Relaxed crystal structures

Ti2NCl2 (P-3m1), relaxed in PBE:
{"group": "P-3m1", "cell": {"a": 3.234, "c": 9.551}, "sites": [["N", "1a", 0, 0, 0], ["Ti", "2d", "1/3", "2/3", 0.1064], ["Cl", "2d", "2/3", "1/3", 0.2825]]}

Ta2NCl2 (P-3m1), relaxed in PBE:
{"group": "P-3m1", "cell": {"a": 3.414, "c": 9.53}, "sites": [["N", "1a", 0, 0, 0], ["Ta", "2d", "1/3", "2/3", 0.0993], ["Cl", "2d", "2/3", "1/3", 0.2887]]}

CaTaN2 (R-3m), relaxed in PBE:
{"group": "R-3m", "cell": {"a": 3.176, "c": 16.715}, "sites": [["Ca", "3a", 0, 0, 0], ["Ta", "3b", 0, 0, 0.5], ["N", "6c", 0, 0, 0.2377]]}

TaSi2N4 (P-6m2), relaxed in PBE:
{"group": "P-6m2", "cell": {"a": 2.967, "c": 11.706}, "sites": [["Ta", "1a", 0, 0, 0], ["N", "2h", "1/3", "2/3", 0.1076], ["Si", "2h", "1/3", "2/3", 0.2571], ["N", "2i", "2/3", "1/3", 0.299]]}

Zr2NCl2 (P-3m1), relaxed in PBE:
{"group": "P-3m1", "cell": {"a": 3.435, "c": 9.881}, "sites": [["N", "1a", 0, 0, 0], ["Zr", "2d", "1/3", "2/3", 0.1142], ["Cl", "2d", "2/3", "1/3", 0.2942]]}

Hf3Ti2N4Cl2 (P-3m1), relaxed in PBE:
{"group": "P-3m1", "cell": {"a": 3.221, "c": 17.457}, "sites": [["Hf", "1a", 0, 0, 0], ["N", "2d", "1/3", "2/3", 0.0744], ["Hf", "2d", "2/3", "1/3", 0.1523], ["N", "2c", 0, 0, 0.225], ["Ti", "2d", "1/3", "2/3", 0.2851], ["Cl", "2d", "2/3", "1/3", 0.3812]]}

TiTa3N2Cl (P-3m1), relaxed in PBE:
{"group": "P-3m1", "cell": {"a": 3.143, "c": 24.152}, "sites": [["Ta", "2d", "1/3", "2/3", 0.049], ["N", "2c", 0, 0, 0.0995], ["Ta", "2d", "2/3", "1/3", 0.1498], ["Ta", "2d", "1/3", "2/3", 0.2499], ["N", "2c", 0, 0, 0.299], ["Ti", "2d", "2/3", "1/3", 0.343], ["Cl", "2d", "1/3", "2/3", 0.4139]]}

Hf7Ti2N8Cl2 (P-3m1), no spin, relaxed in PBE:
{"group": "P-3m1", "cell": {"a": 3.219, "c": 28.14}, "sites": [["Hf", "1a", 0, 0, 0], ["N", "2d", "1/3", "2/3", 0.0466], ["Hf", "2d", "2/3", "1/3", 0.0935], ["N", "2c", 0, 0, 0.14], ["Hf", "2d", "1/3", "2/3", 0.1859], ["N", "2d", "2/3", "1/3", 0.2327], ["Hf", "2c", 0, 0, 0.2811], ["N", "2d", "1/3", "2/3", 0.326], ["Ti", "2d", "2/3", "1/3", 0.3633], ["Cl", "2c", 0, 0, 0.4229]]}

Hf4TiN4Cl (P-3m1), no spin, relaxed in PBE:
{"group": "P-3m1", "cell": {"a": 3.221, "c": 30.492}, "sites": [["Hf", "2d", "1/3", "2/3", 0.0418], ["N", "2c", 0, 0, 0.0856], ["Hf", "2d", "2/3", "1/3", 0.1274], ["N", "2d", "1/3", "2/3", 0.1711], ["Hf", "2c", 0, 0, 0.214], ["N", "2d", "2/3", "1/3", 0.2567], ["Hf", "2d", "1/3", "2/3", 0.3013], ["N", "2c", 0, 0, 0.343], ["Ti", "2d", "2/3", "1/3", 0.3773], ["Cl", "2d", "1/3", "2/3", 0.4323]]}

Hf4TiN4Cl (P-3m1), relaxed in PBE:
{"group": "P-3m1", "cell": {"a": 3.221, "c": 30.487}, "sites": [["Hf", "2d", "1/3", "2/3", 0.0418], ["N", "2c", 0, 0, 0.0856], ["Hf", "2d", "2/3", "1/3", 0.1274], ["N", "2d", "1/3", "2/3", 0.1711], ["Hf", "2c", 0, 0, 0.2141], ["N", "2d", "2/3", "1/3", 0.2567], ["Hf", "2d", "1/3", "2/3", 0.3013], ["N", "2c", 0, 0, 0.343], ["Ti", "2d", "2/3", "1/3", 0.3773], ["Cl", "2d", "1/3", "2/3", 0.4324]]}

ScTaN2 (P63/mmc), relaxed in PBE:
{"group": "P6_3/mmc", "cell": {"a": 3.072, "c": 10.616}, "sites": [["Sc", "2a", 0, 0, 0], ["Ta", "2d", "1/3", "2/3", 0.75], ["N", "4f", "1/3", "2/3", 0.1245]]}
